Relaxed structures from a DFT study of CHC adsorbed on Rh(111) precovered with 4.0 CO per nm²

They can include metastable forms and reference structures, such as a clean host or a free molecule. Learned potentials proposed many of the starting structures, and made any amorphous part.

A slab (C6HO4Rh64), relaxed in rev-vdW-DF2 with the first 32 atoms held:
75
Lattice="10.7803 0 0 -5.3901 9.336 0 0 0 22.5" pbc="T T F"
Rh 0 1.556 6
Rh 2.695 1.556 6
Rh 5.39 1.556 6
Rh 8.085 1.556 6
Rh -1.347 3.89 6
Rh 1.347 3.89 6
Rh 4.043 3.89 6
Rh 6.738 3.89 6
Rh -2.695 6.224 6
Rh 0 6.224 6
Rh 2.695 6.224 6
Rh 5.39 6.224 6
Rh -4.043 8.558 6
Rh -1.348 8.558 6
Rh 1.348 8.558 6
Rh 4.043 8.558 6
Rh 1.347 0.778 8.2
Rh 4.043 0.778 8.2
Rh 6.738 0.778 8.2
Rh 9.433 0.778 8.2
Rh 0 3.112 8.2
Rh 2.695 3.112 8.2
Rh 5.39 3.112 8.2
Rh 8.085 3.112 8.2
Rh -1.347 5.446 8.2
Rh 1.347 5.446 8.2
Rh 4.043 5.446 8.2
Rh 6.738 5.446 8.2
Rh -2.695 7.78 8.2
Rh 0 7.78 8.2
Rh 2.695 7.78 8.2
Rh 5.39 7.78 8.2
Rh 5.389 0.006 10.339
Rh 6.739 6.993 10.348
Rh 2.691 0.006 10.368
Rh 8.08 0.006 10.368
Rh 10.772 0.01 10.368
Rh 1.349 2.335 10.35
Rh 4.053 2.326 10.373
Rh 6.733 2.33 10.39
Rh 9.424 2.341 10.368
Rh -0.004 4.674 10.381
Rh 2.694 4.67 10.367
Rh 5.385 4.666 10.366
Rh 8.079 4.671 10.373
Rh -1.349 6.992 10.364
Rh 1.344 6.992 10.363
Rh 4.043 6.996 10.354
Rh 2.668 1.602 12.517
Rh 2.724 6.225 12.523
Rh -2.746 6.262 12.522
Rh 5.356 1.536 12.643
Rh 0.017 1.554 12.594
Rh 8.089 1.582 12.584
Rh 1.345 3.893 12.6
Rh 4.02 3.867 12.599
Rh 5.38 6.21 12.592
Rh -4.054 8.54 12.598
Rh -1.451 8.521 12.562
Rh 1.435 8.513 12.559
Rh 4.036 8.543 12.586
Rh -1.358 3.91 12.674
Rh 6.73 3.878 12.68
Rh -0.009 6.262 12.684
C -0.009 9.294 13.759
C 0.019 4.678 14.044
C 5.359 4.678 14.016
C 5.383 9.334 13.973
C 8.102 3.087 14.082
C 0.003 7.967 14.15
O 10.758 0.014 15.158
O 0.124 4.664 15.224
O 5.254 4.734 15.194
H 0.01 7.541 15.157
O 8.093 2.962 15.254

A slab (C6HO4Rh64), relaxed in rev-vdW-DF2 with the first 32 atoms held:
75
Lattice="10.7803 0 0 -5.3901 9.336 0 0 0 22.5" pbc="T T F"
Rh 0 1.556 6
Rh 2.695 1.556 6
Rh 5.39 1.556 6
Rh 8.085 1.556 6
Rh -1.347 3.89 6
Rh 1.347 3.89 6
Rh 4.043 3.89 6
Rh 6.738 3.89 6
Rh -2.695 6.224 6
Rh 0 6.224 6
Rh 2.695 6.224 6
Rh 5.39 6.224 6
Rh -4.043 8.558 6
Rh -1.348 8.558 6
Rh 1.348 8.558 6
Rh 4.043 8.558 6
Rh 1.347 0.778 8.2
Rh 4.043 0.778 8.2
Rh 6.738 0.778 8.2
Rh 9.433 0.778 8.2
Rh 0 3.112 8.2
Rh 2.695 3.112 8.2
Rh 5.39 3.112 8.2
Rh 8.085 3.112 8.2
Rh -1.347 5.446 8.2
Rh 1.347 5.446 8.2
Rh 4.043 5.446 8.2
Rh 6.738 5.446 8.2
Rh -2.695 7.78 8.2
Rh 0 7.78 8.2
Rh 2.695 7.78 8.2
Rh 5.39 7.78 8.2
Rh -0.004 4.671 10.335
Rh 0.001 0.003 10.37
Rh 2.686 0.008 10.376
Rh 5.386 0.011 10.359
Rh 8.081 0.002 10.367
Rh -1.339 2.328 10.366
Rh 1.336 2.338 10.374
Rh 4.045 2.333 10.36
Rh 6.726 2.332 10.359
Rh -2.705 4.684 10.365
Rh 2.686 4.676 10.374
Rh 5.379 4.672 10.376
Rh -4.037 6.999 10.382
Rh -1.366 7.003 10.365
Rh 1.357 6.997 10.366
Rh 4.041 7 10.37
Rh -0.018 1.579 12.507
Rh 5.372 1.566 12.505
Rh 2.666 6.228 12.507
Rh 2.677 1.591 12.601
Rh 8.067 1.565 12.592
Rh -1.443 3.828 12.56
Rh 4.003 3.888 12.601
Rh 6.704 3.879 12.6
Rh -2.651 6.199 12.599
Rh 0.006 6.337 12.56
Rh -1.355 8.592 12.6
Rh 1.331 8.57 12.592
Rh 1.357 3.884 12.652
Rh 5.393 6.24 12.668
Rh -4.055 8.548 12.668
Rh 4.042 8.558 12.688
C -0.019 4.678 13.755
C 2.7 0.039 14.013
C 8.045 0.023 14.018
C 5.359 4.644 14.013
C -1.185 5.353 14.093
C 5.376 7.787 14.128
H -1.592 5.59 15.081
O 2.791 0.079 15.193
O 7.944 0.081 15.196
O 5.369 4.546 15.192
O 5.387 7.781 15.306

A slab (C6HO4Rh64), relaxed in rev-vdW-DF2 with the first 32 atoms held:
75
Lattice="10.7803 0 0 -5.3901 9.336 0 0 0 22.5" pbc="T T F"
Rh 0 1.556 6
Rh 2.695 1.556 6
Rh 5.39 1.556 6
Rh 8.085 1.556 6
Rh -1.347 3.89 6
Rh 1.347 3.89 6
Rh 4.043 3.89 6
Rh 6.738 3.89 6
Rh -2.695 6.224 6
Rh 0 6.224 6
Rh 2.695 6.224 6
Rh 5.39 6.224 6
Rh -4.043 8.558 6
Rh -1.348 8.558 6
Rh 1.348 8.558 6
Rh 4.043 8.558 6
Rh 1.347 0.778 8.2
Rh 4.043 0.778 8.2
Rh 6.738 0.778 8.2
Rh 9.433 0.778 8.2
Rh 0 3.112 8.2
Rh 2.695 3.112 8.2
Rh 5.39 3.112 8.2
Rh 8.085 3.112 8.2
Rh -1.347 5.446 8.2
Rh 1.347 5.446 8.2
Rh 4.043 5.446 8.2
Rh 6.738 5.446 8.2
Rh -2.695 7.78 8.2
Rh 0 7.78 8.2
Rh 2.695 7.78 8.2
Rh 5.39 7.78 8.2
Rh -0.004 9.334 10.342
Rh 2.709 0 10.377
Rh 8.082 0.004 10.366
Rh 1.346 2.33 10.355
Rh 4.039 2.338 10.359
Rh 6.742 2.33 10.358
Rh 9.418 2.333 10.364
Rh -2.703 4.681 10.371
Rh -0.008 4.676 10.364
Rh 2.691 4.677 10.367
Rh 5.388 4.674 10.373
Rh -4.043 7.003 10.373
Rh -1.333 7.019 10.385
Rh 1.334 6.995 10.381
Rh 4.038 7.001 10.352
Rh 5.389 9.331 10.374
Rh 2.675 1.595 12.5
Rh 5.354 1.707 12.544
Rh -1.35 3.849 12.521
Rh 1.301 3.858 12.532
Rh -0.029 1.585 12.602
Rh 8.033 1.573 12.62
Rh 3.99 3.902 12.631
Rh 6.757 3.921 12.618
Rh 2.713 6.232 12.606
Rh 5.404 6.236 12.598
Rh -2.697 6.261 12.598
Rh 1.44 8.5 12.556
Rh 4.061 8.548 12.598
Rh -4.015 8.584 12.613
Rh -0.02 6.187 12.681
Rh -1.357 8.582 12.651
C 5.438 0.079 13.72
C 0.025 0.027 13.97
C 6.754 5.483 14.004
C 6.612 0.741 14.076
C 3.282 5.028 14.126
C -0.146 6.083 14.519
H 6.994 0.956 15.081
O -0.011 0.032 15.157
O 6.747 5.474 15.189
O 3.218 5.019 15.299
O -0.208 6.027 15.668

A slab (C6HO4Rh64), relaxed in rev-vdW-DF2 with the first 32 atoms held:
75
Lattice="10.7803 0 0 -5.3901 9.336 0 0 0 22.5" pbc="T T F"
Rh 0 1.556 6
Rh 2.695 1.556 6
Rh 5.39 1.556 6
Rh 8.085 1.556 6
Rh -1.347 3.89 6
Rh 1.347 3.89 6
Rh 4.043 3.89 6
Rh 6.738 3.89 6
Rh -2.695 6.224 6
Rh 0 6.224 6
Rh 2.695 6.224 6
Rh 5.39 6.224 6
Rh -4.043 8.558 6
Rh -1.348 8.558 6
Rh 1.348 8.558 6
Rh 4.043 8.558 6
Rh 1.347 0.778 8.2
Rh 4.043 0.778 8.2
Rh 6.738 0.778 8.2
Rh 9.433 0.778 8.2
Rh 0 3.112 8.2
Rh 2.695 3.112 8.2
Rh 5.39 3.112 8.2
Rh 8.085 3.112 8.2
Rh -1.347 5.446 8.2
Rh 1.347 5.446 8.2
Rh 4.043 5.446 8.2
Rh 6.738 5.446 8.2
Rh -2.695 7.78 8.2
Rh 0 7.78 8.2
Rh 2.695 7.78 8.2
Rh 5.39 7.78 8.2
Rh 4.037 2.341 10.343
Rh -1.35 6.999 10.338
Rh 0 0 10.378
Rh 2.677 0.003 10.358
Rh -1.333 2.335 10.35
Rh 1.346 2.342 10.36
Rh 6.74 2.334 10.362
Rh -2.693 4.68 10.37
Rh -0.006 4.68 10.383
Rh 2.688 4.682 10.355
Rh 5.388 4.674 10.369
Rh 1.333 6.987 10.371
Rh 4.028 6.997 10.358
Rh 6.73 7.009 10.364
Rh -0.002 9.334 10.381
Rh 2.693 9.335 10.37
Rh 2.712 1.62 12.52
Rh -2.774 6.195 12.549
Rh 2.667 6.266 12.524
Rh 0.002 1.545 12.588
Rh 5.38 1.563 12.595
Rh 8.078 1.587 12.591
Rh -1.373 3.843 12.586
Rh 1.358 3.885 12.604
Rh 4.005 3.884 12.592
Rh 6.74 3.89 12.6
Rh 5.335 6.218 12.597
Rh 4.053 8.534 12.606
Rh 1.381 8.563 12.601
Rh -1.363 8.679 12.55
Rh -4.024 8.555 12.705
Rh -0.009 6.235 12.751
C -1.428 7.129 13.764
C 10.748 0.01 14.016
C 6.741 0.792 13.986
C 0.031 4.527 14.019
C 5.362 4.66 13.962
C -2.647 7.645 14.167
O 5.373 4.668 15.148
O 10.677 0.062 15.199
O 6.737 0.789 15.17
O -0.028 4.425 15.197
H -3.043 7.777 15.179
